Relaxed structures from a DFT study of atomic H adsorbed on Rh(111) precovered with 4.0 CO per nm²

They can include metastable forms and reference structures, such as a clean host or a free molecule. Learned potentials proposed many of the starting structures, and made any amorphous part.

A slab (C4HO4Rh64), relaxed in rev-vdW-DF2 with the first 32 atoms held:
73
Lattice="10.7803 0 0 -5.3901 9.336 0 0 0 22.5" pbc="T T F"
Rh 0 1.556 6
Rh 2.695 1.556 6
Rh 5.39 1.556 6
Rh 8.085 1.556 6
Rh -1.347 3.89 6
Rh 1.347 3.89 6
Rh 4.043 3.89 6
Rh 6.738 3.89 6
Rh -2.695 6.224 6
Rh 0 6.224 6
Rh 2.695 6.224 6
Rh 5.39 6.224 6
Rh -4.043 8.558 6
Rh -1.348 8.558 6
Rh 1.348 8.558 6
Rh 4.043 8.558 6
Rh 1.347 0.778 8.2
Rh 4.043 0.778 8.2
Rh 6.738 0.778 8.2
Rh 9.433 0.778 8.2
Rh 0 3.112 8.2
Rh 2.695 3.112 8.2
Rh 5.39 3.112 8.2
Rh 8.085 3.112 8.2
Rh -1.347 5.446 8.2
Rh 1.347 5.446 8.2
Rh 4.043 5.446 8.2
Rh 6.738 5.446 8.2
Rh -2.695 7.78 8.2
Rh 0 7.78 8.2
Rh 2.695 7.78 8.2
Rh 5.39 7.78 8.2
Rh -0.004 0.009 10.36
Rh 2.693 0.001 10.376
Rh 5.386 0.008 10.364
Rh 8.073 0.002 10.377
Rh -1.343 2.331 10.361
Rh 1.337 2.333 10.36
Rh 4.049 2.329 10.359
Rh 6.724 2.33 10.358
Rh -2.699 4.681 10.358
Rh -0.008 4.677 10.377
Rh 2.689 4.68 10.358
Rh 5.382 4.673 10.371
Rh -4.035 6.999 10.359
Rh -1.357 7.002 10.364
Rh 1.351 7 10.364
Rh 4.029 7.001 10.358
Rh -0.012 1.562 12.504
Rh 5.376 1.574 12.504
Rh -2.718 6.227 12.504
Rh 2.693 6.224 12.505
Rh 2.68 1.589 12.598
Rh 8.074 1.589 12.597
Rh -1.382 3.882 12.597
Rh 1.361 3.882 12.601
Rh 4.008 3.884 12.597
Rh 6.753 3.881 12.601
Rh -0.008 6.23 12.618
Rh 5.377 6.256 12.597
Rh 4.056 8.55 12.601
Rh -4.08 8.554 12.598
Rh -1.362 8.566 12.627
Rh 1.337 8.561 12.618
H -0.026 7.795 13.645
C 2.692 0 13.986
C 8.072 0.002 13.978
C -0.01 4.677 13.978
C 5.387 4.668 13.953
O 5.376 4.674 15.138
O 2.621 0.04 15.167
O 8.121 0.038 15.161
O -0.017 4.615 15.161

A slab (C4HO4Rh64), relaxed in rev-vdW-DF2 with the first 32 atoms held:
73
Lattice="10.7803 0 0 -5.3901 9.336 0 0 0 22.5" pbc="T T F"
Rh 0 1.556 6
Rh 2.695 1.556 6
Rh 5.39 1.556 6
Rh 8.085 1.556 6
Rh -1.347 3.89 6
Rh 1.347 3.89 6
Rh 4.043 3.89 6
Rh 6.738 3.89 6
Rh -2.695 6.224 6
Rh 0 6.224 6
Rh 2.695 6.224 6
Rh 5.39 6.224 6
Rh -4.043 8.558 6
Rh -1.348 8.558 6
Rh 1.348 8.558 6
Rh 4.043 8.558 6
Rh 1.347 0.778 8.2
Rh 4.043 0.778 8.2
Rh 6.738 0.778 8.2
Rh 9.433 0.778 8.2
Rh 0 3.112 8.2
Rh 2.695 3.112 8.2
Rh 5.39 3.112 8.2
Rh 8.085 3.112 8.2
Rh -1.347 5.446 8.2
Rh 1.347 5.446 8.2
Rh 4.043 5.446 8.2
Rh 6.738 5.446 8.2
Rh -2.695 7.78 8.2
Rh 0 7.78 8.2
Rh 2.695 7.78 8.2
Rh 5.39 7.78 8.2
Rh 5.388 0.003 10.372
Rh 8.078 0.007 10.369
Rh 10.776 0.003 10.355
Rh 1.344 2.339 10.362
Rh 4.038 2.335 10.367
Rh 6.735 2.34 10.375
Rh 9.426 2.34 10.371
Rh -0.004 4.664 10.361
Rh 2.689 4.662 10.358
Rh 5.397 4.66 10.366
Rh 8.083 4.663 10.364
Rh -4.043 7.006 10.362
Rh -1.35 7.007 10.371
Rh 1.337 7.008 10.355
Rh 4.038 7.006 10.358
Rh -2.691 9.334 10.356
Rh 1.341 3.924 12.517
Rh 6.724 3.929 12.537
Rh 2.688 6.23 12.519
Rh 4.061 8.522 12.521
Rh -4.075 8.597 12.524
Rh 0.014 1.54 12.595
Rh 2.674 1.548 12.59
Rh -1.345 3.884 12.591
Rh 4.018 3.914 12.595
Rh -2.699 6.226 12.611
Rh 0.025 6.215 12.59
Rh 5.352 6.247 12.553
Rh -1.376 8.554 12.588
Rh 1.375 8.562 12.588
Rh 5.391 1.557 12.67
Rh 8.076 1.553 12.661
H 6.689 5.467 13.568
C -1.318 2.341 14.002
C 4.018 2.349 14.003
C -1.346 6.993 13.972
C 6.722 0.744 14.074
O 6.727 0.624 15.246
O -1.229 2.398 15.181
O 3.911 2.413 15.18
O -1.297 7.018 15.156

A slab (C4HO4Rh64), relaxed in rev-vdW-DF2 with the first 32 atoms held:
73
Lattice="10.7803 0 0 -5.3901 9.336 0 0 0 22.5" pbc="T T F"
Rh 0 1.556 6
Rh 2.695 1.556 6
Rh 5.39 1.556 6
Rh 8.085 1.556 6
Rh -1.347 3.89 6
Rh 1.347 3.89 6
Rh 4.043 3.89 6
Rh 6.738 3.89 6
Rh -2.695 6.224 6
Rh 0 6.224 6
Rh 2.695 6.224 6
Rh 5.39 6.224 6
Rh -4.043 8.558 6
Rh -1.348 8.558 6
Rh 1.348 8.558 6
Rh 4.043 8.558 6
Rh 1.347 0.778 8.2
Rh 4.043 0.778 8.2
Rh 6.738 0.778 8.2
Rh 9.433 0.778 8.2
Rh 0 3.112 8.2
Rh 2.695 3.112 8.2
Rh 5.39 3.112 8.2
Rh 8.085 3.112 8.2
Rh -1.347 5.446 8.2
Rh 1.347 5.446 8.2
Rh 4.043 5.446 8.2
Rh 6.738 5.446 8.2
Rh -2.695 7.78 8.2
Rh 0 7.78 8.2
Rh 2.695 7.78 8.2
Rh 5.39 7.78 8.2
Rh 1.342 2.343 10.357
Rh 4.038 2.34 10.371
Rh 6.733 2.349 10.364
Rh 9.427 2.341 10.37
Rh -0.002 4.665 10.355
Rh 2.694 4.666 10.355
Rh 5.39 4.668 10.364
Rh 8.081 4.668 10.363
Rh -1.355 7.004 10.372
Rh 1.342 7.01 10.361
Rh 4.04 7.004 10.371
Rh 6.732 7.009 10.365
Rh -2.698 9.333 10.357
Rh -0.002 9.333 10.357
Rh 2.694 9.335 10.357
Rh 5.39 9.332 10.355
Rh 1.336 3.93 12.514
Rh 6.728 3.904 12.537
Rh -4.056 8.608 12.518
Rh 1.337 8.596 12.515
Rh 0.014 1.542 12.597
Rh 2.664 1.546 12.591
Rh 5.403 1.541 12.594
Rh 8.055 1.546 12.589
Rh -1.345 3.89 12.591
Rh 4.019 3.892 12.59
Rh -2.701 6.23 12.612
Rh 0.014 6.211 12.596
Rh 2.662 6.217 12.592
Rh 5.375 6.229 12.621
Rh -1.357 8.565 12.587
Rh 4.028 8.566 12.588
H 6.72 5.435 13.601
C 4.035 2.327 13.955
C 9.432 2.327 13.957
C -1.345 7.008 13.977
C 4.029 7.008 13.983
O 4.036 2.328 15.14
O 9.419 2.326 15.142
O -1.302 7.035 15.16
O 3.972 7.037 15.165

A slab (C4HO4Rh64), relaxed in rev-vdW-DF2 with the first 32 atoms held:
73
Lattice="10.7803 0 0 -5.3901 9.336 0 0 0 22.5" pbc="T T F"
Rh 0 1.556 6
Rh 2.695 1.556 6
Rh 5.39 1.556 6
Rh 8.085 1.556 6
Rh -1.347 3.89 6
Rh 1.347 3.89 6
Rh 4.043 3.89 6
Rh 6.738 3.89 6
Rh -2.695 6.224 6
Rh 0 6.224 6
Rh 2.695 6.224 6
Rh 5.39 6.224 6
Rh -4.043 8.558 6
Rh -1.348 8.558 6
Rh 1.348 8.558 6
Rh 4.043 8.558 6
Rh 1.347 0.778 8.2
Rh 4.043 0.778 8.2
Rh 6.738 0.778 8.2
Rh 9.433 0.778 8.2
Rh 0 3.112 8.2
Rh 2.695 3.112 8.2
Rh 5.39 3.112 8.2
Rh 8.085 3.112 8.2
Rh -1.347 5.446 8.2
Rh 1.347 5.446 8.2
Rh 4.043 5.446 8.2
Rh 6.738 5.446 8.2
Rh -2.695 7.78 8.2
Rh 0 7.78 8.2
Rh 2.695 7.78 8.2
Rh 5.39 7.78 8.2
Rh 0.001 0.01 10.371
Rh 2.692 0.004 10.369
Rh 8.085 0.001 10.365
Rh 1.342 2.336 10.373
Rh 4.037 2.333 10.369
Rh 6.734 2.339 10.363
Rh 9.426 2.338 10.369
Rh -0.001 4.663 10.355
Rh 2.685 4.66 10.356
Rh 5.391 4.663 10.363
Rh 8.086 4.665 10.36
Rh -4.044 7.011 10.355
Rh -1.355 7.009 10.369
Rh 1.337 7.008 10.361
Rh 4.04 7.01 10.366
Rh -0.007 9.333 10.354
Rh 6.724 3.927 12.517
Rh 1.332 3.955 12.517
Rh 2.692 6.2 12.546
Rh 5.391 6.227 12.524
Rh 4.035 8.533 12.544
Rh 1.336 8.598 12.545
Rh 5.395 1.545 12.593
Rh 8.055 1.562 12.594
Rh -1.36 3.895 12.587
Rh 4.03 3.919 12.589
Rh -2.736 6.22 12.59
Rh 0.005 6.207 12.601
Rh -4.079 8.571 12.589
Rh -1.336 8.551 12.587
Rh -0.006 1.564 12.677
Rh 2.679 1.559 12.661
H 2.684 7.775 13.528
C 4.066 2.359 13.995
C 9.394 2.358 14.008
C -1.363 6.985 13.955
C 1.33 0.757 14.078
O -1.374 6.996 15.141
O 4.159 2.42 15.174
O 9.285 2.417 15.185
O 1.341 0.644 15.251

A slab (C4HO4Rh64), relaxed in rev-vdW-DF2 with the first 32 atoms held:
73
Lattice="10.7803 0 0 -5.3901 9.336 0 0 0 22.5" pbc="T T F"
Rh 0 1.556 6
Rh 2.695 1.556 6
Rh 5.39 1.556 6
Rh 8.085 1.556 6
Rh -1.347 3.89 6
Rh 1.347 3.89 6
Rh 4.043 3.89 6
Rh 6.738 3.89 6
Rh -2.695 6.224 6
Rh 0 6.224 6
Rh 2.695 6.224 6
Rh 5.39 6.224 6
Rh -4.043 8.558 6
Rh -1.348 8.558 6
Rh 1.348 8.558 6
Rh 4.043 8.558 6
Rh 1.347 0.778 8.2
Rh 4.043 0.778 8.2
Rh 6.738 0.778 8.2
Rh 9.433 0.778 8.2
Rh 0 3.112 8.2
Rh 2.695 3.112 8.2
Rh 5.39 3.112 8.2
Rh 8.085 3.112 8.2
Rh -1.347 5.446 8.2
Rh 1.347 5.446 8.2
Rh 4.043 5.446 8.2
Rh 6.738 5.446 8.2
Rh -2.695 7.78 8.2
Rh 0 7.78 8.2
Rh 2.695 7.78 8.2
Rh 5.39 7.78 8.2
Rh -1.353 2.346 10.356
Rh 1.34 2.343 10.373
Rh 4.037 2.346 10.357
Rh 6.73 2.338 10.371
Rh -2.689 4.663 10.357
Rh -0.01 4.67 10.36
Rh 2.699 4.668 10.36
Rh 5.377 4.665 10.354
Rh -4.048 7.012 10.357
Rh -1.354 7.005 10.371
Rh 1.342 7.01 10.368
Rh 4.034 7.005 10.371
Rh -5.386 9.333 10.359
Rh -2.705 9.335 10.357
Rh 0.006 9.33 10.358
Rh 2.683 9.332 10.358
Rh -1.359 3.897 12.501
Rh 4.03 3.898 12.502
Rh -4.055 8.567 12.499
Rh 1.334 8.587 12.531
Rh 5.355 1.55 12.595
Rh 8.1 1.548 12.598
Rh -0.034 1.552 12.595
Rh 2.707 1.552 12.6
Rh 1.336 3.916 12.595
Rh 6.724 3.92 12.595
Rh -2.734 6.217 12.593
Rh -0.021 6.215 12.641
Rh 2.696 6.211 12.639
Rh 5.409 6.214 12.595
Rh -1.372 8.6 12.595
Rh 4.042 8.598 12.595
H 1.343 6.981 13.562
C 1.338 2.336 13.956
C 6.734 2.334 13.953
C -1.412 7.006 13.976
C 4.092 7.008 13.976
O 1.33 2.339 15.141
O 6.723 2.336 15.139
O -1.449 7.052 15.158
O 4.117 7.054 15.159
